Relaxed structures: amorphous SiO2/HfO2 with an oxide layer of 75% Cs and 25% Dy

Each slab has the added oxide between SiO2 below and HfO2 above. Learned potentials melted, quenched and relaxed it. DFT then relaxed only its middle, for up to 12 steps.

A slab (Cs6Dy2Hf24O102Si24), relaxed in r2SCAN:
158
Lattice="10.5 0 0 0 10.5 0 0 0 30" pbc="T T F"
O 4.413 2.258 5.139
O 3.94 5.146 5.189
O 2.058 3.404 5.328
O 4.41 7.723 5.444
O 5.436 10.142 5.531
O 2.868 0.084 5.6
O 1.858 6.798 5.599
O 9.622 7.086 5.647
Si 3.628 3.621 5.673
O 0.536 1.276 5.837
O 7.02 7.79 5.805
Si 4.308 0.776 5.888
Si 3.434 6.524 5.925
O 0.703 9.109 6.018
Si 5.616 8.594 6.095
O 10.113 3.799 6.169
Si 0.883 2.815 6.257
O 7.891 5.193 6.278
Si 0.564 7.515 6.275
Si 1.424 10.497 6.337
Si 8.194 6.815 6.399
Si 8.693 3.921 6.942
O 8.135 2.381 6.99
O 3.928 3.719 7.262
O 4.317 1.161 7.48
O 3.536 6.479 7.535
O 5.439 8.671 7.711
O 1.507 2.741 7.774
O 0.491 7.145 7.872
O 1.609 0.13 7.958
O 6.822 0.281 8.008
O 8.406 7.182 7.979
Si 4.563 2.6 8.217
Si 7.302 1.797 8.274
O 6.127 2.892 8.315
O 8.848 4.271 8.503
Si 1.221 1.483 8.761
Si 9.74 7.282 8.918
Si 6.03 9.64 8.862
O 10.137 1.517 8.952
Si 3.665 6.522 9.147
O 5.268 6.397 9.531
O 9.824 8.768 9.552
O 4.042 2.622 9.726
O 7.844 1.723 9.782
O 2.995 5.17 9.774
O 7.013 8.758 9.806
O 5.127 10.465 9.931
Si 8.819 4.657 10.053
O 9.651 6.092 10.071
O 2.975 7.731 10.055
O 1.812 1.545 10.264
Si 9.333 1.753 10.321
O 7.297 4.883 10.582
O 9.51 3.341 10.853
Si 5.999 5.83 10.872
Si 3.16 2.12 10.966
Si 9.947 9.275 11.085
O 9.792 0.447 11.25
Si 3.177 5 11.382
Si 7.038 8.549 11.407
Si 5.434 0.483 11.504
Si 2.344 7.836 11.623
O 0.818 8.578 11.613
O 4.795 5.116 11.733
O 2.752 3.477 11.824
O 6.596 7.037 11.784
O 3.848 0.983 11.887
O 8.614 8.722 11.864
O 6.36 1.645 11.952
O 2.286 6.194 12.05
O 6.025 9.555 12.155
O 3.159 8.611 12.722
Cs 0.219 2.36 13.622
Cs 5.647 2.931 14.334
Dy 3.296 9.789 14.638
Cs 8.107 9.276 14.697
O 2.454 1.203 15.183
O 5.178 10.202 15.335
O 7.861 1.259 15.916
O 2.682 8.479 16.277
Cs 5.265 7.048 16.397
O 0.235 2.624 16.49
Cs 0.193 5.748 16.699
O 3.266 3.754 16.823
O 8.124 4.102 16.771
O 10.268 9.066 16.838
Hf 2.071 2.097 16.891
Dy 6.042 0.555 17.096
Hf 8.861 2.27 17.208
O 7.166 9.26 17.574
Hf 1.527 8.955 17.769
O 1.753 0.405 17.995
O 6.879 2.31 18.351
Hf 8.943 9.313 18.358
O 4.528 1.096 18.643
Hf 7.595 4.487 18.636
O 9.211 0.753 18.665
Hf 3.404 4.337 18.702
O 5.535 5.233 18.67
O 8.572 6.226 18.689
O 2.406 6.051 18.783
O 2.2 2.717 19.012
O 9.266 3.343 19.184
O 0.265 7.967 19.17
O 2.514 9.105 19.725
Hf 2.376 0.868 19.957
Hf 5.661 1.983 20.182
Cs 5.563 8.842 20.203
O 8.468 8.814 20.19
O 4.364 3.581 20.343
Hf 9.156 7.031 20.446
Hf 2.056 7.212 20.421
Hf 9.15 1.837 20.464
O 6.931 3.67 20.504
Hf 5.598 5.188 20.728
O 0.478 1.005 20.868
O 7.369 0.995 20.944
O 7.341 6.199 21.029
O 3.854 6.262 20.992
O 4.022 0.868 21.058
O 0.438 6.214 21.06
O 2.152 2.235 22.667
O 5.653 2.233 22.665
O 9.153 2.233 22.665
O 2.152 7.486 22.675
O 5.651 7.484 22.669
O 9.157 7.483 22.672
O 2.154 4.96 22.867
O 5.653 4.959 22.866
O 9.156 4.958 22.865
O 2.155 10.208 22.864
O 5.655 10.207 22.862
O 9.158 10.206 22.864
Hf 3.905 0.822 23.15
Hf 7.407 0.821 23.149
Hf 0.406 0.822 23.151
Hf 0.405 6.074 23.159
Hf 3.904 6.074 23.158
Hf 7.405 6.072 23.156
Hf 2.153 3.486 24.253
Hf 5.654 3.484 24.251
Hf 9.155 3.484 24.251
Hf 2.154 8.739 24.257
Hf 5.655 8.737 24.253
Hf 9.157 8.736 24.255
O 0.402 2.19 24.624
O 3.906 2.192 24.621
O 7.404 2.192 24.619
O 0.402 7.441 24.633
O 3.91 7.443 24.629
O 7.402 7.444 24.624
O 0.404 4.631 24.681
O 3.903 4.632 24.681
O 7.404 4.632 24.679
O 0.407 9.883 24.68
O 3.904 9.885 24.677
O 7.406 9.884 24.676

A slab (Cs6Dy2Hf24O102Si24), relaxed in r2SCAN:
158
Lattice="10.5 0 0 0 10.5 0 0 0 30" pbc="T T F"
O 0.461 9.756 5.115
O 0.655 1.933 5.22
O 9.621 7.134 5.31
O 3.019 0.403 5.548
O 9.746 4.379 5.614
Si 1.363 0.512 5.724
Si 9.87 8.713 5.809
O 8.379 9.39 5.798
Si 10.28 2.947 6.205
O 5.738 10.232 6.228
Si 9.252 5.818 6.258
Si 4.124 10.233 6.605
O 8.962 2.128 6.743
O 7.651 5.815 6.663
O 4.944 6.432 6.741
O 3.642 8.702 6.666
Si 7.14 9.61 6.856
O 2.16 6.698 7.204
O 1.25 0.537 7.341
O 0.056 8.493 7.261
Si 3.674 7.267 7.377
O 0.745 3.134 7.521
Si 6.43 6.566 7.456
O 6.796 8.162 7.519
O 10.139 5.967 7.614
Cs 5.392 3.272 7.787
Si 0.728 7.141 7.857
O 7.773 0.113 7.969
O 4.055 0.388 8.099
Si 8.644 1.46 8.195
Si 0.999 1.764 8.377
O 10.069 1.323 8.98
O 6.143 5.999 8.978
O 3.961 7.389 8.972
O 2.283 1.913 9.321
O 7.753 2.293 9.269
O 0.973 7.369 9.445
Si 3.512 0.852 9.566
Si 5.088 6.801 9.994
O 4.79 1.658 10.15
O 7.467 9.871 10.166
O 9.99 9.164 10.462
O 3.062 10.24 10.613
O 5.786 8.042 10.682
Si 0.118 7.679 10.844
Si 8.108 2.394 10.918
O 8.946 3.743 10.991
O 9.646 6.394 10.976
O 4.543 5.808 11.129
Si 8.79 9.983 11.129
O 8.958 1.077 11.425
Si 6.658 9.156 11.403
Si 5.366 1.376 11.68
O 6.655 2.364 11.717
Si 9.4 5.047 11.952
O 5.81 10.369 12.006
O 0.813 8.034 12.264
O 8.039 9.035 12.292
Si 3.104 10.375 12.282
O 3.954 1.306 12.544
O 7.974 5.339 12.662
Si 4.785 5.995 12.764
O 3.79 9.031 12.816
O 0.084 4.706 12.89
O 1.61 10.484 12.87
O 6.054 6.974 13.138
O 5.47 4.679 13.431
O 3.453 6.54 13.462
Si 0.872 9.131 13.544
Si 6.882 5.634 13.807
Cs 2.251 3.452 14.12
Si 3.497 8.059 14.131
O 1.979 8.441 14.526
O 10.128 9.401 14.455
Cs 10.236 6.488 15.206
O 7.36 5.596 15.276
O 4.441 8.34 15.336
Cs 9.358 3.191 16.146
Cs 7.095 9.049 16.227
Cs 5.317 3.515 16.487
O 1.719 4.913 16.508
O 1.806 0.422 16.915
Dy 0.102 9.551 16.936
Dy 3.433 9.335 17.081
O 4.925 0.412 17.205
O 9.137 0.567 17.166
O 1.674 7.816 17.339
Hf 1.834 5.912 18.088
O 3.792 5.201 18.541
O 10.338 5.352 18.529
O 9.711 8.056 18.478
O 4.145 7.888 18.606
O 3.59 2.437 18.703
O 0.026 2.494 18.719
O 7.02 5.073 18.665
Hf 1.804 1.359 18.752
O 7.037 2.325 18.751
O 6.991 7.593 18.788
O 7.078 10.352 18.834
Hf 5.336 0.977 19.052
Hf 8.789 0.988 19.095
Hf 8.66 6.313 19.113
Hf 5.384 6.288 19.173
O 0.374 10.404 19.179
O 3.109 10.357 19.247
O 1.803 4.839 20.089
Hf 3.553 3.755 20.25
Hf 7.047 3.648 20.294
Hf 0.051 3.795 20.255
Hf 3.64 8.788 20.338
Hf 10.399 8.784 20.262
Hf 7.043 8.975 20.304
O 8.778 4.843 20.532
O 5.292 10.038 20.523
O 5.309 4.839 20.588
O 8.795 10.046 20.587
O 1.794 2.328 20.712
O 5.289 2.33 20.742
O 8.793 2.336 20.747
O 1.764 7.924 20.652
O 5.307 7.506 20.823
O 8.78 7.489 20.793
O 0.039 3.487 22.428
O 3.536 3.488 22.425
O 7.037 3.489 22.425
O 0.041 8.74 22.421
O 3.539 8.739 22.423
O 7.041 8.74 22.422
O 0.038 0.96 22.622
O 3.538 0.961 22.618
O 7.04 0.964 22.62
O 0.035 6.212 22.622
O 3.539 6.212 22.621
O 7.036 6.212 22.62
Hf 1.788 2.076 22.909
Hf 5.289 2.076 22.907
Hf 8.79 2.077 22.911
Hf 1.787 7.325 22.905
Hf 5.288 7.327 22.907
Hf 8.786 7.326 22.908
Hf 0.037 4.739 24.012
Hf 3.537 4.739 24.01
Hf 7.035 4.739 24.01
Hf 0.038 9.987 24.009
Hf 3.538 9.99 24.008
Hf 7.039 9.99 24.008
O 1.789 0.635 24.435
O 5.287 0.636 24.432
O 8.787 0.636 24.437
O 1.788 3.444 24.382
O 5.287 3.443 24.38
O 8.789 3.445 24.383
O 1.787 5.885 24.433
O 5.287 5.886 24.434
O 8.784 5.885 24.436
O 1.787 8.694 24.377
O 5.29 8.695 24.378
O 8.788 8.694 24.379

A slab (Cs6Dy2Hf24O102Si24), relaxed in r2SCAN:
158
Lattice="10.5 0 0 0 10.5 0 0 0 30" pbc="T T F"
O 3.448 8.718 5.207
O 6.03 9.548 5.336
O 0.634 7.739 5.361
O 8.596 8.468 5.695
O 4.009 0.845 5.803
Si 2.166 7.961 5.932
Si 4.506 9.771 5.918
O 7.993 0.663 5.968
O 9.42 3.087 6.086
Si 7.485 9.611 6.109
O 9.349 5.873 6.178
O 2.666 6.396 6.159
O 3.148 3.468 6.27
Si 9.773 7.464 6.251
O 10.472 0.589 6.352
Si 9.185 1.55 6.646
Si 3.411 1.947 6.865
Si 9.834 4.478 6.892
Si 2.521 4.906 6.867
O 0.948 4.583 7.04
O 1.863 9.152 7.047
Si 1.078 0.036 7.408
O 2.069 1.305 7.524
O 4.611 9.432 7.516
O 7.209 9.273 7.672
O 10.144 7.732 7.828
O 8.902 1.745 8.246
O 4.399 2.02 8.163
O 3.348 5.159 8.224
O 9.188 4.302 8.38
Si 5.838 8.989 8.47
O 0.243 10.16 8.748
O 5.655 7.423 8.858
Si 0.12 8.572 9.173
Si 9.124 2.961 9.319
Si 3.886 1.885 9.721
Si 3.448 4.899 9.821
O 5.92 9.793 9.863
O 2.957 0.562 10.041
O 1.575 8.632 9.98
O 0.021 2.732 10.108
O 3.216 3.324 10.078
Si 6.017 6.655 10.247
O 4.942 5.426 10.349
O 9.565 7.978 10.254
O 7.96 3.061 10.438
O 7.587 6.215 10.416
O 5.167 1.803 10.678
O 2.32 5.682 10.675
Si 1.874 10.08 10.767
O 0.473 0.33 11.054
Si 9.001 6.705 11.12
O 10.227 5.64 11.346
Si 6.177 9.341 11.393
Si 0.265 1.881 11.5
O 5.755 7.747 11.473
O 7.729 9.569 11.805
Si 1.293 5.751 11.944
Si 8.031 2.897 12.088
Si 5.324 1.433 12.242
O 1.548 2.274 12.307
O 2.347 9.598 12.268
O 9.395 2.031 12.379
O 5.287 10.27 12.374
O 6.832 1.883 12.602
O 1.3 7.243 12.588
O 8.606 7.305 12.601
O 7.89 4.222 12.929
Si 8.628 8.904 12.983
O 10.226 9.314 13.07
O 4.252 2.051 13.227
O 1.753 4.824 13.167
Si 1.284 8.733 13.153
Cs 5.29 5.048 13.395
Dy 2.389 2.903 14.118
O 8.149 9.273 14.465
Cs 9.743 5.495 14.695
O 1.569 8.851 14.721
Cs 3.969 10.337 15.126
O 1.023 1.329 15.214
Dy 10.116 9.741 15.493
Cs 7.1 2.228 15.687
O 4.25 3.139 15.742
O 1.799 3.803 16.429
Cs 6.609 7.583 16.486
Cs 2.378 6.925 16.632
O 9.684 7.894 16.588
Hf 0.529 2.295 16.846
O 9.5 3.647 16.838
O 9.397 0.711 16.971
Hf 3.575 3.474 17.471
O 4.504 5.257 18.005
O 2.317 1.736 18.059
O 5.436 9.721 18.328
O 0.317 5.802 18.447
O 4.911 2.163 18.484
O 8.216 6.024 18.493
Hf 9.572 7.5 18.479
O 0.162 9.386 18.569
Hf 9.2 4.287 18.671
O 2.786 9.222 18.717
O 10.315 2.226 18.847
Hf 9.251 0.331 18.939
Hf 3.839 0.384 18.923
O 7.58 3.299 19.098
O 8.154 8.902 19.062
O 2.43 3.964 19.677
O 7.547 0.715 19.932
Hf 4.644 5.826 19.873
O 2.913 6.727 19.978
Hf 6.433 9.37 19.988
Hf 1.367 2.292 20.119
Hf 6.225 2.341 20.052
Hf 1.404 9.324 20.119
Hf 1.296 5.644 20.161
O 2.507 0.631 20.446
O 5.508 7.558 20.439
O 0.203 7.532 20.487
O 10.496 0.433 20.608
O 5.12 0.477 20.591
O 5.171 4.026 20.638
O 10.416 4.069 20.57
O 1.21 2.287 22.244
O 6.46 2.276 22.245
O 1.213 5.775 22.239
O 6.462 5.779 22.242
O 1.212 9.278 22.244
O 6.463 9.273 22.245
O 3.935 2.276 22.438
O 9.183 2.281 22.436
O 3.937 5.776 22.435
O 9.186 5.779 22.432
O 3.937 9.275 22.436
O 9.188 9.281 22.438
Hf 5.051 0.525 22.729
Hf 10.301 0.532 22.728
Hf 5.052 4.027 22.728
Hf 10.303 4.03 22.726
Hf 5.055 7.525 22.729
Hf 10.304 7.527 22.723
Hf 2.467 2.277 23.827
Hf 7.717 2.278 23.828
Hf 2.468 5.775 23.824
Hf 7.72 5.776 23.826
Hf 2.468 9.274 23.826
Hf 7.718 9.276 23.827
O 1.174 0.533 24.198
O 6.424 0.527 24.198
O 1.175 4.033 24.201
O 6.426 4.03 24.198
O 1.176 7.527 24.195
O 6.427 7.528 24.202
O 8.868 7.526 24.248
O 3.614 0.524 24.251
O 8.865 0.529 24.254
O 3.617 4.026 24.252
O 8.867 4.028 24.251
O 3.617 7.525 24.252

A slab (Cs6Dy2Hf24O102Si24), relaxed in r2SCAN:
158
Lattice="10.5 0 0 0 10.5 0 0 0 30" pbc="T T F"
O 6.463 9.793 5.223
O 0.962 0.732 5.277
O 8.982 10.395 5.284
O 3.79 0.089 5.505
O 9.45 2.54 5.525
O 8.366 7.775 5.461
O 7.145 3.904 5.604
O 9.337 5.275 5.834
Si 7.912 9.303 5.802
Si 9.97 1.032 5.884
O 4.889 5.607 5.907
O 4.597 8.189 5.951
Si 2.286 0.317 6.141
O 4.737 3.018 6.147
Si 5.062 9.721 6.061
Si 8.681 3.822 6.172
Si 5.747 4.28 6.339
Si 9.066 6.73 6.516
Si 4.341 6.861 6.812
O 0.046 7.358 6.846
O 1.889 9.407 6.852
O 2.49 1.681 7.014
O 2.732 6.909 7.157
Si 3.699 2.698 7.337
Si 1.471 7.931 7.41
O 7.829 9.237 7.436
O 9.979 0.842 7.5
O 5.452 10.163 7.6
O 8.748 3.639 7.792
O 8.011 6.479 7.775
O 3.157 4.156 7.877
O 6.177 4.528 7.889
O 5.326 6.929 8.121
O 0.675 4.201 8.516
Si 6.609 5.971 8.496
Si 6.807 9.943 8.49
O 4.516 2.015 8.556
O 7.645 0.768 8.938
Si 9.287 0.839 8.97
O 1.07 8.152 8.988
Si 9.669 3.787 9.121
Si 2.233 4.321 9.194
O 9.734 2.228 9.717
O 6.452 9.014 9.784
O 9.819 10.005 9.753
O 2.778 5.653 9.992
O 6.755 6.292 10.043
Si 10.289 8.439 9.983
Si 4.41 2.602 10.079
O 9.137 7.336 10.056
O 2.784 3.091 10.156
O 9.061 4.806 10.193
O 5.455 3.814 10.373
Si 6.211 7.737 10.768
O 4.572 7.549 11.012
O 4.739 1.454 11.121
Cs 2.383 0.039 11.209
Si 8.459 6.143 11.189
Si 3.521 6.266 11.345
O 0.44 8.459 11.48
Si 5.862 4.313 11.9
O 7.361 7.539 11.894
O 7.351 5 12.035
O 4.544 5.311 12.176
O 2.197 6.673 12.225
O 9.833 6.205 12.263
Si 0.64 7.183 12.483
Si 5.083 1.495 12.817
O 5.781 3.057 12.9
O 6.157 0.367 13.094
Cs 8.654 9.921 13.324
O 3.667 1.341 13.51
Cs 9.456 3.188 13.487
O 0.624 7.854 13.95
Cs 4.301 9.118 14.767
Cs 6.879 5.881 15.251
Si 0.968 7.515 15.522
O 2.413 6.824 15.606
O 8.344 1.08 15.909
O 8.914 3.955 16.064
O 10.233 6.634 16.124
Cs 2.548 1.521 16.286
O 1.297 4.217 16.252
O 0.868 8.796 16.516
O 4.661 4.851 16.622
O 6.101 8.18 16.906
Dy 7.312 9.963 16.92
Hf 2.798 5.325 16.969
O 5.521 0.675 17.133
Hf 10.207 4.832 17.212
Hf 8.179 2.47 17.297
O 6.869 3.788 17.819
Hf 10.461 7.91 18.147
O 8.938 9.204 18.282
O 9.855 3.055 18.352
O 3.062 3.731 18.364
O 1.272 6.128 18.393
O 9.18 6.254 18.475
Hf 5.2 4.479 18.562
O 3.784 6.239 18.615
O 7.569 0.976 18.744
O 3.824 9.815 18.72
Dy 5.153 7.928 18.795
Hf 5.408 0.732 19.047
O 5.051 2.65 19.442
O 6.343 6.039 19.479
O 1.028 8.732 19.562
O 6.377 9.512 19.777
O 1.496 1.442 19.888
Hf 8.306 9.896 20.099
Hf 3.048 2.795 20.166
Hf 2.485 6.01 20.181
Hf 8.171 6.099 20.19
Hf 2.545 9.809 20.226
Hf 10.405 2.75 20.251
O 1.371 4.158 20.422
O 3.9 0.9 20.742
O 9.369 1.007 20.741
O 9.138 4.423 20.717
O 3.92 4.66 20.71
O 3.475 7.935 20.667
O 8.904 7.957 20.669
O 7.85 6.235 22.349
O 2.595 2.725 22.372
O 7.848 2.737 22.352
O 2.597 6.223 22.365
O 2.594 9.736 22.366
O 7.847 9.741 22.351
O 5.121 6.233 22.545
O 5.118 9.737 22.549
O 5.12 2.735 22.555
O 10.373 2.735 22.564
O 10.375 6.238 22.556
O 10.372 9.737 22.561
Hf 9.257 0.987 22.843
Hf 9.258 4.487 22.839
Hf 4.004 7.983 22.843
Hf 9.259 7.987 22.84
Hf 4 0.985 22.851
Hf 4.003 4.483 22.85
Hf 6.592 2.738 23.936
Hf 6.591 6.237 23.931
Hf 6.588 9.738 23.934
Hf 1.338 2.732 23.956
Hf 1.34 6.232 23.95
Hf 1.34 9.733 23.952
O 2.631 0.978 24.329
O 7.879 0.991 24.308
O 2.63 4.482 24.325
O 7.88 4.491 24.303
O 2.631 7.979 24.313
O 7.879 7.988 24.301
O 0.188 0.984 24.38
O 5.439 0.987 24.371
O 0.187 4.487 24.377
O 5.44 4.49 24.371
O 0.189 7.985 24.378
O 5.44 7.987 24.364

A slab (Cs6Dy2Hf24O102Si24), relaxed in r2SCAN:
158
Lattice="10.5 0 0 0 10.5 0 0 0 30" pbc="T T F"
O 3.967 4.629 5.057
O 3.258 1.998 5.292
O 1.226 3.705 5.348
O 4.621 7.228 5.39
Si 2.859 3.557 5.652
O 6.643 5.344 5.72
Si 5.016 5.669 5.804
O 9.648 1.973 6.12
O 9.304 4.615 6.1
O 6.356 9.007 6.054
O 3.869 9.921 6.109
O 8.404 7.239 6.158
Si 10.417 3.417 6.331
Si 4.815 8.59 6.324
O 8.76 9.915 6.281
Si 3.644 0.997 6.539
Si 8.084 5.656 6.485
Si 7.81 8.662 6.686
Si 8.967 0.831 7.069
O 5.014 1.647 7.127
O 2.965 3.715 7.263
O 4.716 5.544 7.382
O 7.546 1.38 7.627
O 2.458 1.23 7.681
O 0.539 3.223 7.849
O 4.599 8.04 7.853
O 2.336 6.853 8.037
O 8.011 5.58 8.113
Si 2.073 2.758 8.215
Si 6.07 1.26 8.274
Si 3.93 6.607 8.279
O 7.625 8.585 8.319
O 9.85 0.458 8.363
O 5.637 10.237 8.643
O 10.43 6.488 8.837
O 0.984 8.976 8.929
Si 1.235 7.383 9.126
Si 9.032 5.856 9.328
Si 6.59 9.18 9.444
O 5.935 2.216 9.54
Si 0.143 10.219 9.582
O 2.602 3.117 9.68
O 4.282 6.114 9.775
O 9.311 4.379 9.928
O 1.004 0.978 10.221
O 5.712 8.122 10.27
O 8.404 6.764 10.52
O 7.337 9.998 10.607
O 1.71 7.15 10.653
O 9.957 9.599 10.933
Si 5.092 6.84 10.988
Si 6.033 2.443 11.126
Si 3.104 3.426 11.173
O 7.46 3.14 11.399
Si 8.927 3.777 11.362
O 4.681 3.283 11.475
O 2.618 4.862 11.633
Si 0.817 1.716 11.667
O 6.242 5.922 11.664
O 10.146 2.82 11.755
Si 2.437 6.44 11.93
Si 7.787 6.335 11.984
O 6.006 1.147 12.066
O 2.254 2.356 12.083
O 3.925 7.133 12.078
Si 6.918 10.256 12.194
O 8.803 5.033 12.407
Si 9.85 9.929 12.565
O 0.457 0.638 12.792
O 8.389 0.1 12.854
O 6.052 9.24 12.995
Cs 3.333 10.072 13.107
O 8.02 7.253 13.222
O 1.619 6.582 13.263
O 10.275 8.834 13.618
Dy 10.063 6.7 13.91
Cs 1.945 3.581 15.108
Cs 6.64 8.464 15.595
O 10.234 5.748 15.735
O 2.321 0.613 15.887
Cs 2.657 8.114 15.991
Cs 10.005 0.375 16.305
O 3.67 2.898 17.079
Hf 3.259 0.92 17.512
O 0.231 8.446 17.483
O 4.369 9.663 17.547
Cs 7.416 3.283 17.606
Dy 0.204 6.238 17.703
O 1.887 4.849 18.701
O 5.437 4.699 18.843
O 9.599 4.735 18.849
O 4.996 1.768 18.886
O 9.71 2.004 18.924
O 2.203 10.114 18.949
Hf 3.884 3.527 18.998
O 9.061 7.178 19.022
O 5.728 7.379 19.021
O 2.124 2.149 19.053
O 2.272 7.536 19.114
Hf 0.524 8.841 19.416
Hf 4.109 8.812 19.406
O 8.952 9.832 19.444
Hf 0.513 3.482 19.505
Hf 7.478 8.418 19.493
O 6.067 9.809 19.778
Hf 5.58 5.872 20.498
Hf 9.305 0.993 20.575
Hf 2.187 6.133 20.643
Hf 2.216 0.883 20.693
Hf 5.546 1.037 20.654
O 3.754 4.888 20.689
O 7.394 5.007 20.748
Hf 9.133 5.886 20.659
O 3.873 10.195 20.858
O 0.508 10.271 20.877
O 7.439 1.769 20.971
O 0.487 4.911 20.982
O 0.417 7.48 20.995
O 3.876 2.271 21.113
O 3.986 7.415 21.061
O 0.472 2.259 21.161
O 7.538 7.552 21.169
O 2.189 1.046 22.778
O 5.686 1.047 22.776
O 9.184 1.045 22.773
O 2.188 6.296 22.776
O 5.682 6.296 22.778
O 9.187 6.295 22.774
O 2.19 3.573 22.969
O 5.683 3.573 22.971
O 9.188 3.571 22.969
O 2.189 8.822 22.97
O 5.685 8.824 22.968
O 9.187 8.822 22.969
Hf 0.439 2.457 23.257
Hf 3.936 2.455 23.261
Hf 7.435 2.457 23.258
Hf 0.437 7.708 23.255
Hf 3.937 7.705 23.259
Hf 7.436 7.708 23.258
Hf 2.189 5.042 24.36
Hf 5.686 5.042 24.362
Hf 9.188 5.042 24.357
Hf 2.189 10.292 24.361
Hf 5.687 10.293 24.36
Hf 9.188 10.295 24.358
O 0.433 1.088 24.73
O 3.941 1.086 24.736
O 7.439 1.087 24.733
O 0.434 6.336 24.727
O 3.937 6.335 24.734
O 7.438 6.334 24.728
O 0.44 3.894 24.784
O 3.935 3.892 24.791
O 7.436 3.893 24.784
O 0.439 9.147 24.782
O 3.938 9.143 24.787
O 7.436 9.145 24.784

A slab (Cs6Dy2Hf24O102Si24), relaxed in r2SCAN:
158
Lattice="10.5 0 0 0 10.5 0 0 0 31" pbc="T T F"
O 2.502 4.258 5.471
O 5.231 5.897 5.693
O 10.445 3.09 5.889
Si 3.899 4.96 6.12
O 7.493 2.953 6.315
O 7.966 6.501 6.35
O 4.702 3.563 6.448
Si 1.437 3.488 6.484
Si 9.06 3.06 6.83
Si 6.396 6.218 6.837
O 0.376 6.528 6.863
O 2.119 2.193 7.148
O 3.147 6.063 7.093
Si 6.14 3.351 7.197
Si 9.309 6.097 7.233
O 9.16 4.525 7.474
O 5.918 7.503 7.693
O 1.319 4.409 7.844
O 6.425 4.864 7.774
Si 1.668 5.991 7.783
O 9.197 1.808 7.863
O 5.834 2.175 8.267
O 5.696 10.062 8.431
O 3.481 0.656 8.513
Si 2.323 1.757 8.701
O 9.209 6.753 8.681
Si 5.029 0.92 8.931
Si 6.169 8.598 8.852
O 7.749 8.847 9.044
O 0.892 1.212 9.222
Si 9.854 1.72 9.346
O 1.892 6.64 9.263
O 10.399 8.969 9.547
Si 9.085 8.054 9.586
O 2.566 2.67 10.034
O 9.451 3.068 10.25
O 5.513 8.286 10.291
O 9.635 0.555 10.48
O 5.032 1.292 10.499
Si 2.141 6.911 10.818
Si 0.505 9.745 10.92
O 3.732 6.6 11.06
O 8.936 7.476 11.119
O 1.615 8.377 11.177
O 1.706 0.336 11.359
Si 1.94 1.951 11.416
O 1.487 5.682 11.639
Si 4.843 7.593 11.597
Cs 7.462 10.425 11.783
Si 9.628 3.192 11.9
Si 4.717 1.806 12.011
O 0.616 2.533 12.145
O 10.158 9.396 12.338
O 3.208 2.268 12.386
O 5.824 2.884 12.43
O 9.819 4.668 12.534
O 6.069 6.949 12.466
Si 9.566 7.901 12.561
O 4.076 8.602 12.615
O 8.393 2.589 12.813
O 4.948 0.484 12.853
Si 0.664 5.479 13.006
O 0.101 6.972 13.372
O 8.323 7.98 13.585
Si 6.929 2.831 13.651
Si 4.692 9.653 13.683
Si 6.772 7.602 13.777
O 6.14 9.047 14.084
O 1.504 4.897 14.235
O 6.941 4.312 14.323
Cs 1.146 0.159 14.705
O 6.607 1.708 14.735
O 3.953 10.04 15.014
O 6.642 6.727 15.101
Si 6.206 5.199 15.495
O 4.601 5.147 15.64
Hf 2.598 4.066 15.773
O 4.062 2.723 16.133
Hf 4.971 0.882 16.335
O 1.324 2.735 16.327
Cs 8.869 2.547 16.529
Cs 8.653 7.932 16.846
O 6.835 4.869 16.949
O 6.307 10.05 17.173
O 3.397 0.414 17.36
O 10.492 0.278 17.637
O 2.663 4.844 17.617
Cs 3.876 7.993 17.67
Dy 5.012 3.913 17.81
O 6.037 1.995 17.929
Dy 1.828 1.566 18.136
Hf 6.563 0.328 18.961
O 3.698 2.864 19.431
Hf 9.926 10.203 19.385
O 0.458 8.515 19.516
O 7.957 9.146 19.462
Hf 2.494 4.637 19.636
O 4.521 5.279 19.628
O 4.795 10.319 19.593
O 8.39 1.187 19.728
O 1.008 3.316 19.675
Cs 8.628 4.654 19.833
O 0.901 0.759 20.16
O 1.875 6.199 20.644
O 4.22 7.837 20.644
O 6.786 6.64 20.897
O 6.232 1.529 21.201
Hf 4.502 2.602 21.302
Hf 4.981 6.162 21.295
Hf 0.951 7.773 21.251
Hf 7.907 8.212 21.278
Hf 4.242 9.689 21.313
Hf 1.208 2.249 21.406
O 9.557 7.14 21.462
O 3.122 1.178 21.601
Hf 8.186 1.294 21.739
O 9.658 2.628 21.738
O 2.674 3.823 21.767
O 9.233 9.948 21.78
O 5.721 4.208 21.905
O 2.362 9.134 21.935
O 6.203 9.347 21.938
O 0.824 2.706 23.51
O 4.322 2.706 23.51
O 7.824 2.709 23.509
O 0.825 7.957 23.512
O 4.323 7.957 23.513
O 7.827 7.958 23.512
O 0.83 5.234 23.707
O 4.329 5.233 23.706
O 7.829 5.235 23.704
O 0.828 10.482 23.706
O 4.327 10.482 23.706
O 7.828 10.483 23.703
Hf 2.578 4.118 23.996
Hf 6.079 4.119 23.994
Hf 9.579 4.12 23.994
Hf 2.577 9.369 23.998
Hf 6.078 9.37 23.995
Hf 9.578 9.37 23.996
Hf 0.828 1.455 25.094
Hf 4.329 1.455 25.095
Hf 7.829 1.456 25.093
Hf 0.83 6.705 25.096
Hf 4.33 6.703 25.096
Hf 7.83 6.704 25.096
O 2.579 0.307 25.52
O 6.08 0.308 25.519
O 9.578 0.308 25.52
O 2.575 2.748 25.469
O 6.075 2.749 25.465
O 9.575 2.749 25.465
O 2.581 5.556 25.521
O 6.081 5.558 25.52
O 9.579 5.558 25.52
O 2.575 7.998 25.471
O 6.076 7.999 25.468
O 9.578 7.999 25.47
